Relaxed structures: Im-3m W(110) on Cmcm V2B3(111)

11 cells of W(110) on 2 of V2B3(111), with [1-1-5] along [10-1]; the film is strained by +4.1% and −3.3% in the plane and +0.1% along its normal. The learned potential PET-MAD placed the film on the substrate, for up to three pairs of terminations. DFT then relaxed up to 6 Å on each side of the interface, with the rest of the substrate held and the rest of the film rigid, and the same atoms of each slab alone.

The interface (B60V40W66), relaxed in r2SCAN+rVV10:
166
Lattice="8.4691 0 0 -1.0771 9.2248 0 0 0 35.84" pbc="T T F"
B 0.35 1.733 6.543
B 4.585 1.733 6.543
B 0.339 3.371 6.746
B 4.574 3.371 6.746
V 2.385 2.532 6.784
V 6.619 2.532 6.784
B 3.466 0.675 7.242
B 7.701 0.675 7.242
B 2.45 8.228 7.29
B 6.685 8.228 7.29
V 0.264 9.149 7.473
V 4.498 9.149 7.473
B 3.487 4.262 7.731
B 7.722 4.262 7.731
V 1.365 4.86 7.977
V 5.6 4.86 7.977
B 1.356 7.185 8.062
B 5.59 7.185 8.062
V -0.763 6.541 8.162
V 3.471 6.541 8.162
B 2.498 1.451 8.62
B 6.733 1.451 8.62
V 0.366 2.308 8.764
V 4.601 2.308 8.764
B 2.494 3.181 8.818
B 6.729 3.181 8.818
B 0.364 7.985 9.347
B 4.598 7.985 9.347
V 2.477 8.856 9.491
V 6.712 8.856 9.491
B 1.438 0.477 9.566
B 5.672 0.477 9.566
B 1.439 3.981 9.961
B 5.673 3.981 9.961
V 3.56 4.656 10.029
V 7.795 4.656 10.029
V 1.44 6.278 10.209
V 5.675 6.278 10.209
B -0.68 6.946 10.294
B 3.554 6.946 10.294
B 0.407 1.22 10.722
B 4.642 1.22 10.722
V 2.53 2.067 10.821
V 6.765 2.067 10.821
B 0.406 2.933 10.914
B 4.641 2.933 10.914
B 2.527 7.75 11.458
B 6.761 7.75 11.458
V 0.41 8.607 11.557
V 4.644 8.607 11.557
B 3.604 0.238 11.656
B 7.839 0.238 11.656
B 3.604 3.747 12.057
B 7.838 3.747 12.058
V 1.488 4.412 12.135
V 5.726 4.404 12.139
V -0.629 6.029 12.304
V 3.597 6.038 12.316
B 1.483 6.697 12.39
B 5.711 6.698 12.385
B 2.572 0.974 12.822
B 6.809 0.974 12.831
V 0.455 1.832 12.912
V 4.691 1.819 12.93
B 2.571 2.685 13.011
B 6.814 2.676 13.014
B 0.45 7.516 13.549
B 4.677 7.517 13.557
V 6.795 8.374 13.648
V 2.554 8.383 13.689
B 1.512 0.002 13.755
B 5.753 0.005 13.772
B 1.524 3.485 14.142
B 5.771 3.465 14.148
V 7.887 4.132 14.244
V 3.659 4.152 14.224
V 5.74 5.799 14.406
B -0.614 6.478 14.447
V 1.518 5.824 14.451
B 3.61 6.506 14.501
B 0.515 0.742 14.972
B 4.729 0.701 15.01
V 2.615 1.573 14.975
V 6.888 1.576 15.045
B 4.74 2.394 15.14
B 0.551 2.427 15.198
B 6.871 7.297 15.724
V 0.436 8.127 15.698
V 4.755 8.145 15.701
B 2.581 7.285 15.84
B 6.832 8.996 15.827
B 2.541 8.997 15.962
B 3.679 3.161 16.226
V 5.773 3.92 16.239
V 1.666 3.991 16.241
V 7.817 5.434 16.305
B 8.035 3.189 16.408
V 3.749 5.516 16.389
B 5.78 6.31 16.611
B 1.366 6.253 16.687
W 4.748 1.228 17.331
W 7.742 0.208 18.023
W 1.626 8.57 18.101
W 1.582 1.838 18.165
W 6.852 2.72 18.274
W -0.577 6.969 18.281
W 4.702 7.68 18.286
W 3.64 3.539 18.373
W 0.462 4.401 18.42
W 5.766 5.213 18.515
W 2.579 6.038 18.515
W 6.286 0.602 20.42
W 3.116 1.413 20.405
W -0.063 8.994 20.42
W -0.049 2.225 20.455
W 5.237 3.063 20.517
W 6.291 7.36 20.512
W 3.11 8.206 20.485
W 2.042 3.924 20.574
W 7.377 4.802 20.586
W 4.17 5.636 20.623
W 0.987 6.516 20.561
W 7.89 0.19 22.724
W 4.709 1.02 22.73
W 1.529 1.839 22.724
W 6.827 2.679 22.73
W 3.651 3.512 22.74
W 0.473 4.365 22.748
W -0.596 6.918 22.746
W 4.697 7.756 22.735
W 1.526 8.59 22.727
W 5.77 5.211 22.753
W 2.576 6.066 22.759
W 6.3 0.603 24.973
W 3.122 1.441 24.973
W -0.055 2.28 24.973
W 5.236 3.119 24.973
W 2.059 3.957 24.973
W 7.35 4.796 24.973
W 4.173 5.635 24.973
W 0.995 6.473 24.973
W 6.287 7.312 24.973
W 3.109 8.15 24.973
W -0.069 8.989 24.973
W 7.891 0.182 27.2
W 4.714 1.02 27.2
W 1.536 1.859 27.2
W 6.828 2.698 27.2
W 3.65 3.536 27.2
W 0.473 4.375 27.2
W 5.764 5.213 27.2
W 2.586 6.052 27.2
W -0.591 6.891 27.2
W 4.7 7.729 27.2
W 1.523 8.568 27.2
W 6.307 0.597 29.35
W 3.13 1.436 29.35
W -0.048 2.274 29.35
W 5.244 3.113 29.35
W 2.066 3.951 29.35
W 7.357 4.79 29.35
W 4.18 5.629 29.35
W 1.002 6.467 29.35
W 6.294 7.306 29.35
W 3.116 8.145 29.35
W -0.061 8.983 29.35

The strained slab of Im-3m W(110) alone (W66), relaxed in r2SCAN+rVV10:
66
Lattice="8.4691 0 0 -1.0771 9.2248 0 0 0 24" pbc="T T F"
W 7.898 0.186 6.488
W 4.72 1.025 6.488
W 1.543 1.863 6.488
W 6.834 2.702 6.488
W 3.657 3.541 6.488
W 0.479 4.379 6.489
W 5.771 5.218 6.488
W 2.593 6.056 6.488
W -0.585 6.895 6.488
W 4.707 7.734 6.488
W 1.529 8.572 6.488
W 6.307 0.605 8.652
W 3.13 1.444 8.652
W -0.048 2.282 8.652
W 5.244 3.121 8.652
W 2.066 3.96 8.652
W 7.358 4.798 8.652
W 4.18 5.637 8.652
W 1.002 6.476 8.652
W 6.294 7.314 8.652
W 3.116 8.153 8.652
W -0.061 8.991 8.652
W 7.896 0.186 10.886
W 4.718 1.025 10.886
W 1.54 1.863 10.886
W 6.832 2.702 10.886
W 3.654 3.54 10.886
W 0.477 4.379 10.886
W 5.768 5.218 10.886
W 2.591 6.056 10.886
W -0.587 6.895 10.886
W 4.705 7.734 10.886
W 1.527 8.572 10.886
W 6.306 0.606 13.118
W 3.128 1.444 13.118
W -0.05 2.283 13.118
W 5.242 3.122 13.118
W 2.064 3.96 13.118
W 7.356 4.799 13.118
W 4.178 5.638 13.118
W 1.001 6.476 13.118
W 6.292 7.315 13.118
W 3.115 8.153 13.118
W -0.063 8.992 13.118
W 7.897 0.185 15.345
W 4.719 1.024 15.345
W 1.542 1.862 15.345
W 6.833 2.701 15.345
W 3.656 3.539 15.345
W 0.478 4.378 15.345
W 5.77 5.217 15.345
W 2.592 6.055 15.345
W -0.586 6.894 15.345
W 4.706 7.732 15.345
W 1.528 8.571 15.345
W 6.313 0.6 17.495
W 3.135 1.439 17.495
W -0.042 2.277 17.495
W 5.249 3.116 17.495
W 2.071 3.955 17.495
W 7.363 4.793 17.495
W 4.185 5.632 17.495
W 1.008 6.471 17.495
W 6.299 7.309 17.495
W 3.122 8.148 17.495
W -0.056 8.986 17.495

The interface (B60V40W66), relaxed in r2SCAN+rVV10:
166
Lattice="8.4691 0 0 -1.0771 9.2248 0 0 0 35.84" pbc="T T F"
B 2.465 8.271 6.615
B 6.7 8.271 6.615
B 3.552 0.688 6.787
B 7.786 0.688 6.787
V 0.275 9.077 6.848
V 4.509 9.077 6.848
B 3.519 4.312 7.202
B 7.754 4.312 7.202
V 1.351 4.917 7.349
V 5.585 4.917 7.349
B 1.377 7.193 7.377
B 5.611 7.193 7.377
V -0.743 6.535 7.486
V 3.492 6.535 7.486
B 2.445 1.502 7.761
B 6.679 1.502 7.761
B 2.454 3.199 7.973
B 6.688 3.199 7.973
V 0.326 2.304 8.057
V 4.561 2.304 8.057
B 0.378 7.993 8.686
B 4.612 7.993 8.686
V 2.482 8.857 8.825
V 6.717 8.857 8.825
B 1.461 0.499 8.878
B 5.695 0.499 8.878
B 1.448 3.961 9.267
B 5.683 3.961 9.267
V 3.553 4.654 9.367
V 7.788 4.654 9.367
V 1.443 6.272 9.527
V 5.677 6.272 9.527
B -0.676 6.95 9.616
B 3.558 6.95 9.616
B 0.398 1.225 10.013
B 4.633 1.225 10.013
V 2.522 2.077 10.111
V 6.756 2.077 10.111
B 0.396 2.933 10.206
B 4.631 2.933 10.206
B 2.524 7.753 10.78
B 6.758 7.753 10.78
V 0.411 8.616 10.885
V 4.646 8.616 10.885
B 3.603 0.242 10.976
B 7.837 0.242 10.976
B 3.604 3.745 11.369
B 7.839 3.745 11.369
V 1.487 4.403 11.445
V 5.721 4.403 11.445
V -0.639 6.035 11.635
V 3.601 6.035 11.632
B 1.477 6.696 11.701
B 5.715 6.685 11.713
B 2.564 0.99 12.114
B 6.791 0.991 12.106
V 0.446 1.844 12.203
V 4.678 1.844 12.211
B 2.56 2.696 12.32
B 6.792 2.701 12.312
B 0.445 7.503 12.881
B 4.681 7.502 12.87
V 6.796 8.355 12.941
V 2.56 8.366 12.964
B 5.758 -0.001 13.057
B 0.459 9.216 13.054
B 1.523 3.504 13.509
B 5.761 3.515 13.51
V 3.633 4.159 13.591
V 7.878 4.161 13.584
V 1.524 5.796 13.714
V 5.748 5.8 13.773
B -0.619 6.466 13.811
B 3.633 6.46 13.806
B 0.466 0.721 14.139
B 4.69 0.742 14.17
V 2.604 1.598 14.338
V 6.837 1.603 14.289
B 0.475 2.446 14.431
B 4.715 2.474 14.436
B 2.625 7.274 15.017
V 4.708 8.118 14.996
B 6.822 7.243 15.082
V 0.497 8.103 15.051
B 6.82 8.919 15.082
B 2.629 8.957 15.207
B 3.658 3.246 15.691
B 7.952 3.245 15.755
V 1.538 3.934 15.751
V 5.822 3.932 15.764
V -0.524 5.574 15.764
V 3.636 5.561 15.823
B 1.538 6.205 15.8
B 5.771 6.215 16.046
B 6.839 0.433 16.128
V 0.504 1.149 16.185
V 4.822 1.297 16.234
B 2.691 0.41 16.409
B 2.572 2.145 16.588
B 6.934 2.11 16.606
W 1.521 6.307 17.97
W 6.878 7.161 18.003
W 7.858 4.657 18.128
W 4.813 5.496 18.136
W 3.663 7.993 18.104
W 2.725 3.844 18.175
W 0.455 8.831 18.221
W 6.846 0.473 18.27
W 0.495 2.273 18.308
W 5.782 2.976 18.336
W 3.639 1.29 18.412
W 8.448 0.038 20.428
W 1.04 4.287 20.396
W 6.31 5.112 20.416
W 3.136 5.926 20.389
W -0.064 6.75 20.361
W 5.238 7.591 20.354
W 2.079 8.385 20.39
W 5.273 0.874 20.499
W 2.068 1.735 20.492
W 7.368 2.584 20.486
W 4.183 3.432 20.472
W 4.724 5.519 22.646
W 1.542 6.343 22.643
W 6.84 7.182 22.642
W 3.658 8.004 22.647
W 0.483 8.84 22.648
W 6.858 0.455 22.661
W 3.672 1.297 22.666
W 0.497 2.158 22.665
W 5.781 2.995 22.666
W 2.605 3.841 22.661
W 7.896 4.681 22.652
W 8.438 0.052 24.889
W 5.261 0.891 24.889
W 2.083 1.73 24.889
W 7.375 2.568 24.889
W 4.197 3.407 24.889
W 1.02 4.245 24.889
W 6.311 5.084 24.889
W 3.134 5.923 24.889
W -0.044 6.761 24.889
W 5.247 7.6 24.889
W 2.07 8.439 24.889
W 6.852 0.47 27.116
W 3.675 1.309 27.116
W 0.497 2.147 27.116
W 5.788 2.986 27.116
W 2.611 3.825 27.116
W 7.903 4.663 27.116
W 4.725 5.502 27.116
W 1.547 6.34 27.116
W 6.839 7.179 27.116
W 3.661 8.018 27.116
W 0.484 8.856 27.116
W 8.446 0.047 29.266
W 5.268 0.885 29.266
W 2.09 1.724 29.266
W 7.382 2.562 29.266
W 4.204 3.401 29.266
W 1.027 4.24 29.266
W 6.318 5.078 29.266
W 3.141 5.917 29.266
W -0.037 6.756 29.266
W 5.255 7.594 29.266
W 2.077 8.433 29.266

The interface (B60V40W66), relaxed in r2SCAN+rVV10:
166
Lattice="8.4691 0 0 -1.0771 9.2248 0 0 0 35.84" pbc="T T F"
B 3.54 4.279 6.654
B 7.775 4.279 6.654
V 1.37 4.916 6.811
V 5.605 4.916 6.811
V 3.477 6.466 6.987
V 7.711 6.466 6.987
B 1.406 7.122 6.976
B 5.641 7.122 6.976
B 2.53 1.464 7.384
B 6.764 1.464 7.384
B 2.466 3.137 7.363
B 6.701 3.137 7.363
V 0.326 2.367 7.575
V 4.561 2.367 7.575
B 0.335 8.017 7.986
B 4.569 8.017 7.986
B 1.4 0.497 8.15
B 5.635 0.497 8.15
V 2.437 8.862 8.259
V 6.671 8.862 8.259
B 1.455 3.959 8.726
B 5.69 3.959 8.726
V 3.554 4.658 8.827
V 7.789 4.658 8.827
V 1.431 6.266 9.008
V 5.665 6.266 9.008
B -0.672 6.972 9.068
B 3.563 6.972 9.068
B 0.412 1.213 9.448
B 4.647 1.213 9.448
V 2.52 2.072 9.591
V 6.755 2.072 9.591
B 0.401 2.928 9.668
B 4.635 2.928 9.668
B 2.51 7.759 10.211
B 6.744 7.759 10.211
V 0.4 8.615 10.313
V 4.635 8.615 10.313
B 3.592 0.244 10.401
B 7.827 0.244 10.401
B 3.6 3.741 10.828
B 7.835 3.741 10.828
V 1.481 4.409 10.906
V 5.715 4.409 10.906
V -0.639 6.037 11.09
V 3.596 6.037 11.09
B 1.481 6.705 11.165
B 5.715 6.705 11.165
B 2.564 0.976 11.562
B 6.798 0.976 11.562
V 0.446 1.832 11.661
V 4.681 1.832 11.661
B 2.554 2.69 11.776
B 6.789 2.693 11.768
B 0.438 7.509 12.32
B 4.673 7.508 12.302
V 2.554 8.362 12.387
V 6.796 8.361 12.386
B 0.438 9.222 12.498
B 4.665 9.218 12.482
B 1.529 3.513 12.968
B 5.759 3.506 12.96
V 3.639 4.159 13.033
V 7.881 4.157 13.028
V 1.509 5.797 13.2
V 5.757 5.776 13.181
B -0.583 6.425 13.286
B 3.637 6.449 13.254
B 0.479 0.748 13.639
B 4.707 0.743 13.63
V 6.836 1.584 13.727
V 2.59 1.612 13.793
B 0.48 2.475 13.883
B 4.694 2.461 13.868
B 6.822 7.22 14.365
B 2.593 7.265 14.375
V 0.469 8.14 14.521
V 4.702 8.11 14.454
B 6.809 8.958 14.527
B 2.557 9.007 14.556
B 3.693 3.241 15.18
B 7.947 3.288 15.153
V 1.579 3.939 15.21
V 5.79 3.872 15.181
V 3.679 5.509 15.269
V -0.535 5.554 15.412
B 5.782 6.11 15.409
B 1.625 6.228 15.471
V 4.801 1.332 15.742
B 6.905 0.491 15.771
V 0.466 1.333 15.757
B 6.872 2.166 15.829
B 2.617 0.509 15.873
B 2.617 2.192 16.03
B 4.712 6.984 16.426
V 6.78 7.83 16.35
V 2.736 7.973 16.37
B 0.667 7.085 16.605
B 0.273 8.816 16.744
B 4.757 8.783 16.673
W 3.705 3.415 17.663
W 5.733 5.22 17.708
W 2.476 5.81 17.947
W 6.674 2.603 17.962
W 0.409 4.196 17.986
W 1.609 1.686 18.085
W 7.829 0.143 18.288
W 4.691 0.835 18.267
W -0.606 6.716 18.332
W 4.629 7.584 18.49
W 1.512 8.396 18.484
W -0.089 2.157 20.338
W 5.187 3.03 20.267
W 2.02 3.803 20.257
W 7.301 4.61 20.303
W 4.116 5.428 20.29
W 3.083 1.355 20.405
W 0.986 6.254 20.419
W 6.25 0.514 20.455
W 6.271 7.139 20.469
W 3.059 7.984 20.546
W -0.128 8.867 20.479
W 7.848 0.056 22.637
W 4.665 0.911 22.622
W 1.496 1.745 22.608
W 6.782 2.576 22.606
W 3.616 3.405 22.594
W 0.427 4.214 22.604
W 5.721 5.051 22.596
W 2.545 5.868 22.614
W -0.623 6.719 22.626
W 4.667 7.568 22.643
W 1.476 8.425 22.651
W 6.26 0.457 24.854
W 3.082 1.296 24.854
W -0.096 2.134 24.854
W 5.196 2.973 24.854
W 2.018 3.812 24.854
W 7.31 4.65 24.854
W 4.132 5.489 24.854
W 0.955 6.327 24.854
W 6.246 7.166 24.854
W 3.069 8.005 24.854
W -0.109 8.843 24.854
W 7.851 0.036 27.08
W 4.673 0.875 27.08
W 1.496 1.713 27.08
W 6.787 2.552 27.08
W 3.61 3.39 27.08
W 0.432 4.229 27.08
W 5.724 5.068 27.08
W 2.546 5.906 27.08
W -0.632 6.745 27.08
W 4.66 7.584 27.08
W 1.482 8.422 27.08
W 6.267 0.451 29.231
W 3.089 1.29 29.231
W -0.088 2.128 29.231
W 5.203 2.967 29.231
W 2.026 3.806 29.231
W 7.317 4.644 29.231
W 4.139 5.483 29.231
W 0.962 6.322 29.231
W 6.253 7.16 29.231
W 3.076 7.999 29.231
W -0.102 8.837 29.231
